Ba2SrCaP2O (Immm)

Ba2SrCaP2O was built from Ba2Sr2P2O (I4/mmm; itself a constructed crystal) by replacing 50% of the Sr by Ca in an ordered pattern.

How was it computed?
HSE06: hybrid DFT (VASP), gave the structure
r2SCAN: meta-GGA DFT (VASP), relaxed for itself
SevenNet-0: machine-learned potential, relaxed for itself

Computing times, on virtual CPUs of a shared AMD EPYC server
Method | k-points | One run
HSE06 (VASP) | 3×3×3 | not given
r2SCAN (VASP) | 5×5×5 | not given
TASK (GPAW) | 5×5×5 | 18 min on 8 CPUs
LMBJ (VASP) | 5×5×5 | not given
B3PW91 (VASP) | 3×3×3 | not given
SevenNet-0 | n/a | under 1 s on 1 CPU
One run is the wall time to compute the 7-atom cell from scratch, at fixed geometry with those k-points, plus any analysis of its bands, orbitals and charges, which differs between methods. Semilocal runs correct the energies, forces and stresses of HSE06 (VASP) for a coarse k-mesh, and a single run's time leaves them out.

The formation energy's elemental references include orthorhombic P. The HSE06 k-mesh is coarse, which can put its gap about 0.1 eV off.

Where are the atoms?
Orthorhombic, Immm (No. 71), with a = 4.687 Å, b = 4.833 Å, c = 16.723 Å
O 2a (0, 0, 0)
P 4i (0, 0, 0.3716)
Ca 2b (1/2, 0, 0)
Sr 2d (0, 1/2, 0)
Ba 4i (0, 0, 0.1718)

What does the calculation predict?
Property | Method and value
Band gap (eV) | HSE06 gives 1.13, r2SCAN gives 0.76
Formation energy (eV/atom) | HSE06 gives −1.715, r2SCAN gives −1.845, SevenNet-0 gives −1.625
Volume per atom (Å³) | HSE06 gives 27.06, r2SCAN gives 27.23, SevenNet-0 gives 27.33
Bulk modulus (GPa) | HSE06 gives 52, r2SCAN gives 52, SevenNet-0 gives 47
Harmonic-mean electron mass (m_e) | r2SCAN gives 0.263

In HSE06 the gap is direct. PBEsol in the program Quantum ESPRESSO disagrees on the band gap, giving 0.30 eV. The hybrid B3PW91 in the program VASP disagrees on the band gap, giving 1.57 eV.

What is known of its stability?
At 0 K, PBEsol in the program Quantum ESPRESSO finds no imaginary vibration at the zone centre. Its HSE06 energy of mixing from Ba2Sr2P2O and Ba2Ca2P2O in the I4/mmm structure is +11 meV/atom.